Relaxed crystal structures

WO3 (P63), relaxed in r2SCAN+U:
{"group": "P6_3", "cell": {"a": 7.372, "c": 7.606}, "sites": [["W", "6c", 0.4699, -0.0024, 0.27], ["O", "6c", 0.5189, 0.0324, 0.0023], ["O", "6c", 0.4249, 0.2163, 0.2684], ["O", "6c", 0.2166, 0.4245, 0.231]]}

Al6W3O16 (P-1), relaxed in r2SCAN+U:
{"group": "P-1", "cell": {"a": 10.138, "b": 5.762, "c": 9.04, "alpha": 80.76, "beta": 102.85, "gamma": 90.08}, "sites": [["W", "2i", -0.0007, 0.2286, 0], ["W", "2i", 0.6378, 0.2152, 0.2311], ["W", "2i", 0.6361, 0.6705, 0.2291], ["Al", "2i", 0.3239, 0.9745, 0.1183], ["Al", "2i", 0.3164, 0.4656, 0.1278], ["Al", "2i", 0.9481, 0.9098, 0.3566], ["Al", "2i", 0.9561, 0.414, 0.3444], ["Al", "2i", 0.258, 0.1433, 0.4239], ["Al", "2i", 0.249, 0.65, 0.4109], ["O", "2i", 0.9895, 0.9589, 0.1645], ["O", "2i", 0.9916, 0.4634, 0.1442], ["O", "2i", 0.1898, 0.2287, 0.0658], ["O", "2i", 0.1932, 0.7384, 0.0694], ["O", "2i", 0.4399, 0.2099, 0.1775], ["O", "2i", 0.4454, 0.7044, 0.1795], ["O", "2i", 0.2846, 0.9235, 0.3223], ["O", "2i", 0.2807, 0.4174, 0.3232], ["O", "2i", 0.3511, 0.0262, 0.9133], ["O", "2i", 0.3474, 0.5182, 0.9319], ["O", "2i", 0.838, 0.1796, 0.3049], ["O", "2i", 0.8321, 0.6678, 0.3005], ["O", "2i", 0.6436, 0.902, 0.3849], ["O", "2i", 0.6397, 0.3992, 0.4063], ["O", "2i", 0.0809, 0.143, 0.4354], ["O", "2i", 0.076, 0.6416, 0.4289]]}

AlWO4 (Pmn21), relaxed in r2SCAN+U:
{"group": "Pmn2_1", "cell": {"a": 5.752, "b": 4.83, "c": 9.383}, "sites": [["W", "4b", 0.2276, 0.7988, 0.138], ["Al", "2a", 0, 0.7028, 0.854], ["Al", "2a", 0, 0.277, 0.3728], ["O", "4b", 0.2513, 0.9058, 0.768], ["O", "4b", 0.2438, 0.5668, 0.9682], ["O", "2a", 0, 0.9874, 0.0112], ["O", "2a", 0, 0.5594, 0.2371], ["O", "2a", 0, 0.0324, 0.5313], ["O", "2a", 0, 0.4126, 0.7233]]}

AlWO4 (Cmmm), relaxed in r2SCAN+U:
{"group": "Cmmm", "cell": {"a": 6.304, "b": 6.469, "c": 2.96}, "sites": [["W", "2a", 0, 0, 0], ["Al", "2c", 0.5, 0, 0.5], ["O", "4g", 0.3027, 0, 0], ["O", "4j", 0, 0.2094, 0.5]]}

AlWO4 (Cmmm), relaxed in r2SCAN+U:
{"group": "Cmmm", "cell": {"a": 6.321, "b": 6.631, "c": 5.698}, "sites": [["W", "4k", 0, 0, 0.232], ["Al", "2b", 0.5, 0, 0], ["Al", "2c", 0.5, 0, 0.5], ["O", "8o", 0.3022, 0, 0.2497], ["O", "4i", 0, 0.2229, 0], ["O", "4j", 0, 0.1988, 0.5]]}

W3O8 (Cmmm), relaxed in r2SCAN+U:
{"group": "Cmmm", "cell": {"a": 6.445, "b": 6.633, "c": 5.888}, "sites": [["W", "4k", 0, 0, 0.2151], ["W", "2c", 0.5, 0, 0.5], ["O", "8o", 0.2873, 0, 0.2754], ["O", "4i", 0, 0.2192, 0], ["O", "4j", 0, 0.2086, 0.5]]}

W2O5 (Pba2), relaxed in r2SCAN+U:
{"group": "Pba2", "cell": {"a": 6.258, "b": 7.228, "c": 3.826}, "sites": [["W", "4c", 0.2264, 0.1052, 0.03], ["O", "4c", 0.2101, 0.1303, 0.4919], ["O", "4c", 0.8961, 0.148, -0.0161], ["O", "2b", 0, 0.5, -0.0334]]}

WO3 (P6), relaxed in r2SCAN+U:
{"group": "P6", "cell": {"a": 10.21, "c": 7.523}, "sites": [["W", "6d", 0.423, 0.2355, 0.27], ["W", "6d", 0.4208, 0.1866, 0.7704], ["O", "6d", 0.4441, 0.2235, 0.5088], ["O", "6d", 0.3976, 0.1973, 0.0089], ["O", "6d", 0.2804, 0.0065, 0.2755], ["O", "6d", 0.274, -0.0067, 0.7386], ["O", "6d", 0.5798, 0.1615, 0.2377], ["O", "6d", 0.5816, 0.1618, 0.7773]]}

WO3 (P3), relaxed in r2SCAN:
{"group": "P3", "cell": {"a": 12.446, "c": 7.387}, "sites": [["W", "3d", 0.1839, 0.0239, 0.266], ["W", "3d", 0.4828, 0.3201, 0.2399], ["W", "3d", 0.2693, 0.4701, 0.252], ["W", "3d", 0.1562, 0.9761, 0.7631], ["W", "3d", 0.47, 0.269, 0.7396], ["W", "3d", 0.3201, 0.4826, 0.7513], ["O", "3d", 0.2088, 0.002, 0.5016], ["O", "3d", 0.4442, 0.2836, 0.497], ["O", "3d", 0.2842, 0.4449, 0.4962], ["O", "3d", 0.1377, -0.002, 0.0011], ["O", "3d", 0.5046, 0.3082, -0.0076], ["O", "3d", 0.3075, 0.5037, 0.0008], ["O", "3d", 0.119, 0.1215, 0.2951], ["O", "3d", 0.5603, 0.1974, 0.2781], ["O", "3d", 0.1989, 0.563, 0.2794], ["O", "3d", 0.338, 0.1423, 0.2091], ["O", "3d", 0.1981, 0.8709, 0.2111], ["O", "3d", 0.3922, 0.3943, 0.2241], ["O", "3d", 0.1219, 0.1191, 0.7053], ["O", "3d", 0.5631, 0.1988, 0.7131], ["O", "3d", 0.1973, 0.5603, 0.7158], ["O", "3d", 0.3279, 0.1296, 0.7855], ["O", "3d", 0.1962, 0.8575, 0.7855], ["O", "3d", 0.3943, 0.3921, 0.769]]}

WO3 (P6), relaxed in r2SCAN:
{"group": "P6", "cell": {"a": 10.122, "c": 7.731}, "sites": [["W", "6d", 0.4223, 0.2304, 0.272], ["W", "6d", 0.4211, 0.2296, 0.7721], ["O", "6d", 0.4279, 0.2196, 0.5003], ["O", "6d", 0.4138, 0.2125, 0.0004], ["O", "6d", 0.2788, 0.0066, 0.2529], ["O", "6d", 0.279, 0.0068, 0.7424], ["O", "6d", 0.5791, 0.1621, 0.2435], ["O", "6d", 0.5794, 0.1623, 0.755]]}

WO3 (C2), relaxed in r2SCAN:
{"group": "C2", "cell": {"a": 20.212, "b": 7.695, "c": 10.164, "beta": 120.2}, "sites": [["W", "4c", 0.2094, 0.2663, 0.1931], ["W", "4c", 0.1021, 0.2661, 0.4035], ["W", "4c", 0.8897, 0.2661, 0.222], ["W", "4c", 0.2106, 0.766, 0.2265], ["W", "4c", 0.1096, 0.7663, 0.4422], ["W", "4c", 0.8988, 0.766, 0.2013], ["O", "4c", 0.2039, 0.4957, 0.2019], ["O", "4c", 0.1102, 0.4955, 0.4203], ["O", "4c", 0.8886, 0.4956, 0.2027], ["O", "4c", 0.2155, -0.0045, 0.2171], ["O", "4c", 0.101, -0.0042, 0.4235], ["O", "4c", 0.9003, -0.0046, 0.2196], ["O", "4c", 0.1364, 0.2331, -0.0037], ["O", "4c", 0.1372, 0.7519, 0.0021], ["O", "4c", 0.1371, 0.2347, 0.2716], ["O", "4c", 0.1365, 0.7507, 0.2762], ["O", "4c", 0, 0.2515, 0.2734], ["O", "4c", 0.0001, 0.7321, 0.2738], ["O", "4c", 0.2907, 0.2541, 0.1627], ["O", "4c", 0.2897, 0.7327, 0.1619], ["O", "4c", 0.2896, 0.2527, 0.4177], ["O", "4c", 0.2909, 0.7358, 0.419], ["O", "4c", 0.4187, 0.2365, 0.416], ["O", "4c", 0.4189, 0.7533, 0.4218]]}

WO3 (P2), relaxed in r2SCAN:
{"group": "P2", "cell": {"a": 10.042, "b": 3.927, "c": 10.045, "beta": 119.97}, "sites": [["W", "2e", 0.0784, 0, 0.3044], ["W", "2e", 0.2748, 0.0021, 0.0783], ["W", "2e", 0.3035, 0.1328, 0.7257], ["O", "2e", 0.079, 0.0549, 0.9168], ["O", "2e", 0.079, 0.5543, 0.2966], ["O", "2e", 0.0834, 0.0621, 0.6623], ["O", "2e", 0.2224, 0.0616, 0.2285], ["O", "2e", 0.2283, 0.063, 0.5065], ["O", "2e", 0.2841, 0.5569, 0.0792], ["O", "2e", 0.2952, 0.5776, 0.7167], ["O", "2e", 0.3377, 0.0724, 0.9211], ["O", "2e", 0.4944, 0.0695, 0.2222]]}

WO3 (P6), relaxed in r2SCAN:
{"group": "P6", "cell": {"a": 10.211, "c": 7.546}, "sites": [["W", "6d", 0.4229, 0.2357, 0.271], ["W", "6d", 0.4206, 0.1862, 0.7714], ["O", "6d", 0.441, 0.2224, 0.5078], ["O", "6d", 0.4006, 0.1984, 0.0079], ["O", "6d", 0.2803, 0.0066, 0.2718], ["O", "6d", 0.2738, -0.0068, 0.7398], ["O", "6d", 0.58, 0.1615, 0.2392], ["O", "6d", 0.5815, 0.1619, 0.7736]]}

WO3 (P6), relaxed in r2SCAN+U:
{"group": "P6", "cell": {"a": 10.124, "c": 7.703}, "sites": [["W", "6d", 0.4229, 0.2302, 0.271], ["W", "6d", 0.4208, 0.2289, 0.7713], ["O", "6d", 0.4341, 0.2221, 0.5008], ["O", "6d", 0.4078, 0.2089, 0.0009], ["O", "6d", 0.2786, 0.0063, 0.258], ["O", "6d", 0.2791, 0.0065, 0.7382], ["O", "6d", 0.579, 0.1619, 0.2389], ["O", "6d", 0.5794, 0.1622, 0.7603]]}
